Relaxed surfaces of Pt3B (P2221)

Miller indices refer to the conventional cell with roughly a = 3.8 Å, b = 7.2 Å, c = 4.0 Å. A slab's termination, or an adsorbate's site, needn't be the most stable one. Unless it was free, the lattice is the bulk crystal's, which may come from another functional.

A (010) slab with H added as an adsorbate (16 B, 1 H and 48 Pt atoms), relaxed in r2SCAN with the first 32 atoms held:
65
Lattice="-5.3162 5.5087 0 -5.7081 -5.5087 0 0 0 26.6023" pbc="T T F"
Pt -6.76 -3.821 5.942
Pt -8.553 -0.324 5.94
Pt -3.041 -0.324 5.94
Pt -6.564 1.688 5.942
Pt -3.995 -3.069 6
Pt -5.805 -1.077 6
Pt -3.799 2.44 6
Pt -5.609 4.432 6
B -7.657 -2.072 6.662
B -10.314 0.681 6.67
B -4.802 0.681 6.67
B -7.461 3.437 6.662
Pt -6.278 -2.13 8.421
Pt -9.041 -2.009 8.419
Pt -3.529 -2.009 8.419
Pt -8.923 0.69 8.42
Pt -6.182 0.679 8.42
Pt -3.411 0.69 8.42
Pt -0.67 0.679 8.42
Pt -6.082 3.379 8.421
B -3.569 -3.423 9.972
B -6.232 -0.716 9.975
B -3.374 2.086 9.972
B -6.036 4.792 9.975
Pt -7.661 -2.07 10.933
Pt -2.149 -2.07 10.933
Pt -10.31 0.686 10.919
Pt -4.798 0.686 10.919
Pt -4.901 -2.068 10.967
Pt -7.557 0.686 10.951
Pt -2.045 0.686 10.951
Pt -4.705 3.44 10.967
Pt -6.306 -3.497 13.088
Pt -8.997 -0.763 13.098
Pt -3.48 -0.764 13.116
Pt -6.242 -0.736 13.134
Pt -8.88 1.986 13.143
Pt -6.114 2.008 13.09
Pt -3.372 1.982 13.148
Pt -6.055 4.765 13.143
B -7.691 -2.132 14.076
B -10.359 0.61 14.093
B -4.828 0.617 14.105
B -7.492 3.36 14.096
Pt -6.298 -2.25 15.58
Pt -8.955 0.501 15.605
Pt -6.093 3.268 15.607
Pt -3.572 -2.237 15.703
Pt -6.235 0.511 15.683
Pt -3.446 0.473 15.652
Pt -0.75 0.513 15.691
Pt -3.379 3.246 15.672
Pt -5.011 -3.675 17.721
B -3.108 -2.735 17.708
B -0.338 -0.053 17.686
B -5.827 -0.027 17.737
Pt -4.821 1.85 17.715
B -2.923 2.768 17.748
Pt -9.526 -0.893 18.008
Pt -6.803 -1.823 18.137
Pt -7.625 0.923 18.08
Pt -4.036 -0.925 18.192
Pt -2.094 0.944 18.207
Pt -6.616 3.682 18.287
H -2.379 -0.73 19.161

A (010) slab with H added as an adsorbate (16 B, 1 H and 48 Pt atoms), relaxed in r2SCAN with the first 32 atoms held:
65
Lattice="-5.3162 5.5087 0 -5.7081 -5.5087 0 0 0 26.6023" pbc="T T F"
Pt -6.76 -3.821 5.942
Pt -8.553 -0.324 5.94
Pt -3.041 -0.324 5.94
Pt -6.564 1.688 5.942
Pt -3.995 -3.069 6
Pt -5.805 -1.077 6
Pt -3.799 2.44 6
Pt -5.609 4.432 6
B -7.657 -2.072 6.662
B -10.314 0.681 6.67
B -4.802 0.681 6.67
B -7.461 3.437 6.662
Pt -6.278 -2.13 8.421
Pt -9.041 -2.009 8.419
Pt -3.529 -2.009 8.419
Pt -8.923 0.69 8.42
Pt -6.182 0.679 8.42
Pt -3.411 0.69 8.42
Pt -0.67 0.679 8.42
Pt -6.082 3.379 8.421
B -3.569 -3.423 9.972
B -6.232 -0.716 9.975
B -3.374 2.086 9.972
B -6.036 4.792 9.975
Pt -7.661 -2.07 10.933
Pt -2.149 -2.07 10.933
Pt -10.31 0.686 10.919
Pt -4.798 0.686 10.919
Pt -4.901 -2.068 10.967
Pt -7.557 0.686 10.951
Pt -2.045 0.686 10.951
Pt -4.705 3.44 10.967
Pt -6.305 -3.495 13.099
Pt -8.994 -0.756 13.116
Pt -3.482 -0.753 13.1
Pt -6.245 -0.734 13.138
Pt -8.885 1.988 13.142
Pt -6.11 2.016 13.082
Pt -3.363 1.993 13.136
Pt -6.045 4.781 13.138
B -7.688 -2.133 14.084
B -10.338 0.62 14.118
B -4.841 0.624 14.097
B -7.486 3.38 14.063
Pt -6.296 -2.233 15.592
Pt -8.932 0.492 15.649
Pt -3.423 0.529 15.604
Pt -6.1 3.262 15.581
Pt -3.57 -2.243 15.659
Pt -6.232 0.517 15.697
Pt -0.704 0.508 15.707
Pt -3.382 3.292 15.698
Pt -4.973 -3.605 17.688
B -3.077 -2.665 17.738
Pt -4.782 1.892 17.697
B -2.889 2.872 17.748
B -5.819 0.029 17.766
B -0.308 0.054 17.8
Pt -3.976 -0.833 18.008
Pt -7.589 0.995 18.138
Pt -2.102 0.998 18.084
Pt -6.756 -1.773 18.18
Pt -9.486 -0.82 18.188
Pt -6.563 3.743 18.16
H -9.57 -0.903 19.737

A (010) slab with H added as an adsorbate (16 B, 1 H and 48 Pt atoms), relaxed in r2SCAN with the first 32 atoms held:
65
Lattice="-5.3162 5.5087 0 -5.7081 -5.5087 0 0 0 26.6023" pbc="T T F"
Pt -6.76 -3.821 5.942
Pt -8.553 -0.324 5.94
Pt -3.041 -0.324 5.94
Pt -6.564 1.688 5.942
Pt -3.995 -3.069 6
Pt -5.805 -1.077 6
Pt -3.799 2.44 6
Pt -5.609 4.432 6
B -7.657 -2.072 6.662
B -10.314 0.681 6.67
B -4.802 0.681 6.67
B -7.461 3.437 6.662
Pt -6.278 -2.13 8.421
Pt -9.041 -2.009 8.419
Pt -3.529 -2.009 8.419
Pt -8.923 0.69 8.42
Pt -6.182 0.679 8.42
Pt -3.411 0.69 8.42
Pt -0.67 0.679 8.42
Pt -6.082 3.379 8.421
B -3.569 -3.423 9.972
B -6.232 -0.716 9.975
B -3.374 2.086 9.972
B -6.036 4.792 9.975
Pt -7.661 -2.07 10.933
Pt -2.149 -2.07 10.933
Pt -10.31 0.686 10.919
Pt -4.798 0.686 10.919
Pt -4.901 -2.068 10.967
Pt -7.557 0.686 10.951
Pt -2.045 0.686 10.951
Pt -4.705 3.44 10.967
Pt -6.354 -3.402 13.098
Pt -8.98 -0.622 13.105
Pt -6.214 -0.642 13.125
Pt -3.465 -0.626 13.098
Pt -0.7 -0.642 13.137
Pt -6.159 2.11 13.09
Pt -3.391 2.135 13.147
Pt -3.59 -3.378 13.153
B -4.983 -4.767 14.095
B -7.617 -1.992 14.09
B -2.11 -2.003 14.092
B -4.773 0.747 14.078
Pt -6.366 -4.638 15.616
Pt -9.009 -1.912 15.625
Pt -3.51 -1.884 15.616
Pt -6.169 0.858 15.582
Pt -6.217 -1.902 15.685
Pt -3.374 0.847 15.679
Pt -8.899 0.859 15.682
Pt -6.025 3.624 15.684
B -6.606 -1.372 17.731
B -3.863 1.29 17.743
Pt -7.46 2.258 17.711
B -6.438 4.111 17.748
Pt -7.688 -3.229 17.771
B -9.329 1.317 17.774
Pt -8.457 -0.525 18.015
Pt -2.949 -0.533 18.049
Pt -4.834 -2.343 18.106
Pt -4.653 3.161 18.081
Pt -5.836 -5.126 18.243
Pt -5.683 0.418 18.165
H -6.902 -4.023 19.073

A (010) slab (16 B and 48 Pt atoms), relaxed in r2SCAN with the first 32 atoms held:
64
Lattice="-5.3162 5.5087 0 -5.7081 -5.5087 0 0 0 26.6023" pbc="T T F"
Pt -6.76 -3.821 5.942
Pt -8.553 -0.324 5.94
Pt -3.041 -0.324 5.94
Pt -6.564 1.688 5.942
Pt -3.995 -3.069 6
Pt -5.805 -1.077 6
Pt -3.799 2.44 6
Pt -5.609 4.432 6
B -7.657 -2.072 6.662
B -10.314 0.681 6.67
B -4.802 0.681 6.67
B -7.461 3.437 6.662
Pt -6.278 -2.13 8.421
Pt -9.041 -2.009 8.419
Pt -3.529 -2.009 8.419
Pt -8.923 0.69 8.42
Pt -6.182 0.679 8.42
Pt -3.411 0.69 8.42
Pt -0.67 0.679 8.42
Pt -6.082 3.379 8.421
B -3.569 -3.423 9.972
B -6.232 -0.716 9.975
B -3.374 2.086 9.972
B -6.036 4.792 9.975
Pt -7.661 -2.07 10.933
Pt -2.149 -2.07 10.933
Pt -10.31 0.686 10.919
Pt -4.798 0.686 10.919
Pt -4.901 -2.068 10.967
Pt -7.557 0.686 10.951
Pt -2.045 0.686 10.951
Pt -4.705 3.44 10.967
Pt -6.305 -3.494 13.09
Pt -8.992 -0.761 13.101
Pt -3.481 -0.761 13.104
Pt -6.243 -0.736 13.136
Pt -8.878 1.987 13.147
Pt -6.11 2.014 13.091
Pt -3.366 1.987 13.147
Pt -6.048 4.773 13.135
B -7.687 -2.132 14.084
B -10.348 0.617 14.097
B -4.837 0.617 14.1
B -7.491 3.378 14.086
Pt -6.289 -2.259 15.587
Pt -8.943 0.486 15.616
Pt -3.43 0.485 15.617
Pt -6.09 3.25 15.585
Pt -3.567 -2.258 15.688
Pt -6.232 0.498 15.693
Pt -0.717 0.496 15.691
Pt -3.368 3.251 15.688
Pt -4.998 -3.655 17.72
Pt -4.801 1.855 17.717
B -3.118 -2.697 17.785
B -5.846 -0.001 17.77
B -0.329 -0.004 17.771
B -2.92 2.808 17.782
Pt -9.517 -0.866 18.038
Pt -4.011 -0.867 18.042
Pt -2.117 0.946 18.091
Pt -7.629 0.952 18.098
Pt -6.786 -1.812 18.156
Pt -6.589 3.695 18.153

A (010) slab with S added as an adsorbate (16 B, 48 Pt and 1 S atoms), relaxed in r2SCAN with the first 32 atoms held:
65
Lattice="-5.3162 5.5087 0 -5.7081 -5.5087 0 0 0 26.6023" pbc="T T F"
Pt -6.76 -3.821 5.942
Pt -8.553 -0.324 5.94
Pt -3.041 -0.324 5.94
Pt -6.564 1.688 5.942
Pt -3.995 -3.069 6
Pt -5.805 -1.077 6
Pt -3.799 2.44 6
Pt -5.609 4.432 6
B -7.657 -2.072 6.662
B -10.314 0.681 6.67
B -4.802 0.681 6.67
B -7.461 3.437 6.662
Pt -6.278 -2.13 8.421
Pt -9.041 -2.009 8.419
Pt -3.529 -2.009 8.419
Pt -8.923 0.69 8.42
Pt -6.182 0.679 8.42
Pt -3.411 0.69 8.42
Pt -0.67 0.679 8.42
Pt -6.082 3.379 8.421
B -3.569 -3.423 9.972
B -6.232 -0.716 9.975
B -3.374 2.086 9.972
B -6.036 4.792 9.975
Pt -7.661 -2.07 10.933
Pt -2.149 -2.07 10.933
Pt -10.31 0.686 10.919
Pt -4.798 0.686 10.919
Pt -4.901 -2.068 10.967
Pt -7.557 0.686 10.951
Pt -2.045 0.686 10.951
Pt -4.705 3.44 10.967
Pt -6.339 -3.378 13.067
Pt -8.968 -0.581 13.097
Pt -3.458 -0.58 13.105
Pt -0.691 -0.62 13.129
Pt -6.135 2.135 13.137
Pt -3.379 2.159 13.145
Pt -3.567 -3.337 13.162
Pt -6.19 -0.604 13.152
B -4.984 -4.745 14.087
B -7.603 -1.997 14.053
B -2.119 -1.964 14.1
B -4.756 0.758 14.138
Pt -6.384 -4.504 15.589
Pt -9.025 -1.746 15.612
Pt -3.525 -1.699 15.632
Pt -6.228 -1.805 15.704
Pt -6.151 1.003 15.718
Pt -8.951 1.064 15.743
Pt -3.381 1.056 15.735
Pt -6.024 3.731 15.674
B -7.576 -0.412 16.386
B -6.403 4.363 17.672
B -3.776 1.574 17.812
Pt -7.474 2.511 17.783
B -9.353 1.592 17.873
Pt -7.645 -2.98 18.012
Pt -2.885 -0.276 18.056
Pt -4.643 3.412 18.136
Pt -5.84 -4.873 18.173
Pt -4.825 -2.077 18.162
Pt -8.388 -0.22 18.284
Pt -5.588 0.719 18.373
S -6.588 -1.23 19.337

A (010) slab with S added as an adsorbate (16 B, 48 Pt and 1 S atoms), relaxed in r2SCAN with the first 32 atoms held:
65
Lattice="-5.3162 5.5087 0 -5.7081 -5.5087 0 0 0 26.6023" pbc="T T F"
Pt -6.76 -3.821 5.942
Pt -8.553 -0.324 5.94
Pt -3.041 -0.324 5.94
Pt -6.564 1.688 5.942
Pt -3.995 -3.069 6
Pt -5.805 -1.077 6
Pt -3.799 2.44 6
Pt -5.609 4.432 6
B -7.657 -2.072 6.662
B -10.314 0.681 6.67
B -4.802 0.681 6.67
B -7.461 3.437 6.662
Pt -6.278 -2.13 8.421
Pt -9.041 -2.009 8.419
Pt -3.529 -2.009 8.419
Pt -8.923 0.69 8.42
Pt -6.182 0.679 8.42
Pt -3.411 0.69 8.42
Pt -0.67 0.679 8.42
Pt -6.082 3.379 8.421
B -3.569 -3.423 9.972
B -6.232 -0.716 9.975
B -3.374 2.086 9.972
B -6.036 4.792 9.975
Pt -7.661 -2.07 10.933
Pt -2.149 -2.07 10.933
Pt -10.31 0.686 10.919
Pt -4.798 0.686 10.919
Pt -4.901 -2.068 10.967
Pt -7.557 0.686 10.951
Pt -2.045 0.686 10.951
Pt -4.705 3.44 10.967
Pt -6.34 -3.418 13.119
Pt -3.594 -3.406 13.128
Pt -6.223 -0.671 13.137
Pt -8.981 -0.643 13.127
Pt -3.469 -0.638 13.085
Pt -0.7 -0.648 13.142
Pt -6.147 2.078 13.066
Pt -3.373 2.125 13.155
B -2.114 -2.035 14.037
B -4.992 -4.776 14.125
B -7.637 -2.02 14.128
B -4.754 0.726 14.078
Pt -3.463 -1.906 15.587
Pt -6.143 0.803 15.577
Pt -5.942 3.532 15.607
Pt -6.341 -4.715 15.706
Pt -6.189 -1.956 15.682
Pt -8.966 -1.888 15.715
Pt -8.849 0.821 15.672
Pt -3.353 0.867 15.67
B -6.392 4.288 17.458
B -9.339 1.411 17.595
B -6.566 -1.337 17.708
B -3.802 1.38 17.72
Pt -7.43 2.333 17.694
Pt -7.59 -3.235 17.766
Pt -2.879 -0.458 18.018
Pt -4.791 -2.284 18.11
Pt -8.351 -0.397 18.195
Pt -5.62 0.469 18.154
Pt -4.758 3.163 18.26
Pt -5.756 -5.083 18.37
S -9.829 -0.865 19.905

A (010) slab (16 B and 48 Pt atoms), relaxed in r2SCAN with the first 32 atoms held:
64
Lattice="-5.3162 5.5087 0 -5.7081 -5.5087 0 0 0 26.6023" pbc="T T F"
Pt -6.76 -3.821 5.942
Pt -8.553 -0.324 5.94
Pt -3.041 -0.324 5.94
Pt -6.564 1.688 5.942
Pt -3.995 -3.069 6
Pt -5.805 -1.077 6
Pt -3.799 2.44 6
Pt -5.609 4.432 6
B -7.657 -2.072 6.662
B -10.314 0.681 6.67
B -4.802 0.681 6.67
B -7.461 3.437 6.662
Pt -6.278 -2.13 8.421
Pt -9.041 -2.009 8.419
Pt -3.529 -2.009 8.419
Pt -8.923 0.69 8.42
Pt -6.182 0.679 8.42
Pt -3.411 0.69 8.42
Pt -0.67 0.679 8.42
Pt -6.082 3.379 8.421
B -3.569 -3.423 9.972
B -6.232 -0.716 9.975
B -3.374 2.086 9.972
B -6.036 4.792 9.975
Pt -7.661 -2.07 10.933
Pt -2.149 -2.07 10.933
Pt -10.31 0.686 10.919
Pt -4.798 0.686 10.919
Pt -4.901 -2.068 10.967
Pt -7.557 0.686 10.951
Pt -2.045 0.686 10.951
Pt -4.705 3.44 10.967
Pt -6.328 -3.409 13.069
Pt -8.984 -0.601 13.097
Pt -6.203 -0.624 13.106
Pt -3.453 -0.625 13.117
Pt -6.143 2.133 13.112
Pt -3.38 2.119 13.125
Pt -3.567 -3.368 13.184
Pt -0.7 -0.639 13.163
B -7.634 -2.019 14.001
B -4.975 -4.758 14.116
B -4.77 0.732 14.089
B -2.087 -1.993 14.151
Pt -6.395 -4.602 15.614
Pt -6.211 -1.869 15.61
Pt -9.017 -1.821 15.594
Pt -3.52 -1.838 15.645
Pt -6.191 0.963 15.619
Pt -3.409 0.937 15.707
Pt -8.966 0.951 15.799
Pt -6.02 3.683 15.769
B -7.524 -0.514 16.437
Pt -7.685 -3.068 17.733
Pt -7.425 2.291 17.806
B -3.776 1.408 17.86
B -6.392 4.172 17.884
Pt -5.01 -2.338 18.019
Pt -2.964 -0.524 18.001
B -9.339 1.383 18.012
Pt -5.542 0.356 18.095
Pt -4.539 3.332 18.141
Pt -5.921 -4.968 18.212
Pt -8.216 -0.352 18.313

A (010) slab with S added as an adsorbate (16 B, 48 Pt and 1 S atoms), relaxed in r2SCAN with the first 32 atoms held:
65
Lattice="-5.3162 5.5087 0 -5.7081 -5.5087 0 0 0 26.6023" pbc="T T F"
Pt -6.76 -3.821 5.942
Pt -8.553 -0.324 5.94
Pt -3.041 -0.324 5.94
Pt -6.564 1.688 5.942
Pt -3.995 -3.069 6
Pt -5.805 -1.077 6
Pt -3.799 2.44 6
Pt -5.609 4.432 6
B -7.657 -2.072 6.662
B -10.314 0.681 6.67
B -4.802 0.681 6.67
B -7.461 3.437 6.662
Pt -6.278 -2.13 8.421
Pt -9.041 -2.009 8.419
Pt -3.529 -2.009 8.419
Pt -8.923 0.69 8.42
Pt -6.182 0.679 8.42
Pt -3.411 0.69 8.42
Pt -0.67 0.679 8.42
Pt -6.082 3.379 8.421
B -3.569 -3.423 9.972
B -6.232 -0.716 9.975
B -3.374 2.086 9.972
B -6.036 4.792 9.975
Pt -7.661 -2.07 10.933
Pt -2.149 -2.07 10.933
Pt -10.31 0.686 10.919
Pt -4.798 0.686 10.919
Pt -4.901 -2.068 10.967
Pt -7.557 0.686 10.951
Pt -2.045 0.686 10.951
Pt -4.705 3.44 10.967
Pt -6.332 -3.46 13.082
Pt -8.975 -0.697 13.119
Pt -6.221 -0.714 13.142
Pt -3.468 -0.693 13.124
Pt -6.127 2.036 13.108
Pt -3.383 2.049 13.143
Pt -8.886 2.05 13.132
Pt -6.03 4.793 13.111
B -5.008 -4.825 14.063
B -7.632 -2.087 14.086
B -4.813 0.67 14.106
B -7.47 3.428 14.076
Pt -0.721 0.544 15.598
Pt -6.074 3.29 15.626
Pt -3.37 3.464 15.611
Pt -6.287 -2.219 15.689
Pt -3.532 -2.041 15.674
Pt -6.237 0.531 15.666
Pt -8.97 0.717 15.67
Pt -3.442 0.67 15.702
B -7.506 3.359 17.338
B -7.699 -2.201 17.365
B -10.452 0.449 17.359
B -4.891 0.618 17.363
Pt -4.079 -3.34 18.039
Pt -3.882 2.336 18
Pt -6.901 -4.001 18.054
Pt -8.631 -0.492 18.094
Pt -6.676 1.606 18.128
Pt -5.74 4.275 18.115
Pt -5.941 -1.086 18.177
Pt -3.16 -0.444 18.308
S -4.418 -1.814 19.705

A (010) slab with S added as an adsorbate (16 B, 48 Pt and 1 S atoms), relaxed in r2SCAN with the first 32 atoms held:
65
Lattice="-5.3162 5.5087 0 -5.7081 -5.5087 0 0 0 26.6023" pbc="T T F"
Pt -6.76 -3.821 5.942
Pt -8.553 -0.324 5.94
Pt -3.041 -0.324 5.94
Pt -6.564 1.688 5.942
Pt -3.995 -3.069 6
Pt -5.805 -1.077 6
Pt -3.799 2.44 6
Pt -5.609 4.432 6
B -7.657 -2.072 6.662
B -10.314 0.681 6.67
B -4.802 0.681 6.67
B -7.461 3.437 6.662
Pt -6.278 -2.13 8.421
Pt -9.041 -2.009 8.419
Pt -3.529 -2.009 8.419
Pt -8.923 0.69 8.42
Pt -6.182 0.679 8.42
Pt -3.411 0.69 8.42
Pt -0.67 0.679 8.42
Pt -6.082 3.379 8.421
B -3.569 -3.423 9.972
B -6.232 -0.716 9.975
B -3.374 2.086 9.972
B -6.036 4.792 9.975
Pt -7.661 -2.07 10.933
Pt -2.149 -2.07 10.933
Pt -10.31 0.686 10.919
Pt -4.798 0.686 10.919
Pt -4.901 -2.068 10.967
Pt -7.557 0.686 10.951
Pt -2.045 0.686 10.951
Pt -4.705 3.44 10.967
Pt -6.334 -3.497 13.111
Pt -3.487 -0.757 13.14
Pt -9.001 -0.742 13.064
Pt -6.24 -0.73 13.124
Pt -8.887 2.026 13.089
Pt -6.133 2.006 13.102
Pt -3.381 2.006 13.153
Pt -6.048 4.767 13.189
B -5.02 -4.841 14.083
B -7.685 -2.066 14.073
B -4.801 0.664 14.104
B -7.488 3.367 14.126
Pt -8.834 0.547 15.495
Pt -6.276 -2.265 15.647
Pt -6.057 3.174 15.628
Pt -3.555 -2.216 15.732
Pt -6.095 0.424 15.731
Pt -3.342 0.491 15.655
Pt -3.367 3.315 15.7
Pt -0.578 0.473 15.814
B -2.018 1.939 16.447
Pt -7.558 1.643 17.692
B -3.122 -2.026 17.898
Pt -9.476 -0.338 17.922
Pt -1.249 -1.112 18.001
B -5.746 0.73 18.03
Pt -4.976 -2.981 18.058
B -5.881 -4.838 18.169
Pt -6.762 -1.041 18.195
Pt -3.945 -0.201 18.219
Pt -4.734 2.523 18.164
Pt -1.985 1.605 18.499
S -8.635 -1.939 19.338

A (010) slab (16 B and 48 Pt atoms), relaxed in r2SCAN with the first 32 atoms held:
64
Lattice="-5.3162 5.5087 0 -5.7081 -5.5087 0 0 0 26.6023" pbc="T T F"
Pt -6.76 -3.821 5.942
Pt -8.553 -0.324 5.94
Pt -3.041 -0.324 5.94
Pt -6.564 1.688 5.942
Pt -3.995 -3.069 6
Pt -5.805 -1.077 6
Pt -3.799 2.44 6
Pt -5.609 4.432 6
B -7.657 -2.072 6.662
B -10.314 0.681 6.67
B -4.802 0.681 6.67
B -7.461 3.437 6.662
Pt -6.278 -2.13 8.421
Pt -9.041 -2.009 8.419
Pt -3.529 -2.009 8.419
Pt -8.923 0.69 8.42
Pt -6.182 0.679 8.42
Pt -3.411 0.69 8.42
Pt -0.67 0.679 8.42
Pt -6.082 3.379 8.421
B -3.569 -3.423 9.972
B -6.232 -0.716 9.975
B -3.374 2.086 9.972
B -6.036 4.792 9.975
Pt -7.661 -2.07 10.933
Pt -2.149 -2.07 10.933
Pt -10.31 0.686 10.919
Pt -4.798 0.686 10.919
Pt -4.901 -2.068 10.967
Pt -7.557 0.686 10.951
Pt -2.045 0.686 10.951
Pt -4.705 3.44 10.967
Pt -6.319 -3.516 13.111
Pt -9.006 -0.761 13.118
Pt -6.255 -0.753 13.108
Pt -3.475 -0.784 13.098
Pt -6.133 2.024 13.07
Pt -3.375 1.998 13.124
Pt -8.896 1.978 13.182
Pt -6.049 4.769 13.165
B -4.825 0.634 14.005
B -7.691 -2.118 14.088
B -7.486 3.373 14.115
B -10.371 0.61 14.153
Pt -6.271 -2.347 15.618
Pt -8.939 0.45 15.646
Pt -3.442 0.432 15.596
Pt -6.249 0.485 15.612
Pt -6.066 3.218 15.614
Pt -3.344 3.182 15.707
Pt -3.495 -2.339 15.798
Pt -0.731 0.442 15.77
B -4.939 -0.874 16.438
Pt -4.773 1.682 17.735
Pt -5.033 -3.677 17.807
B -0.357 -0.049 17.884
B -2.971 2.715 17.854
B -3.117 -2.768 18.006
Pt -9.492 -0.862 18.003
Pt -7.448 0.953 18.022
Pt -6.913 -1.74 18.096
Pt -2.209 0.793 18.142
Pt -6.535 3.584 18.212
Pt -4.239 -1.033 18.31
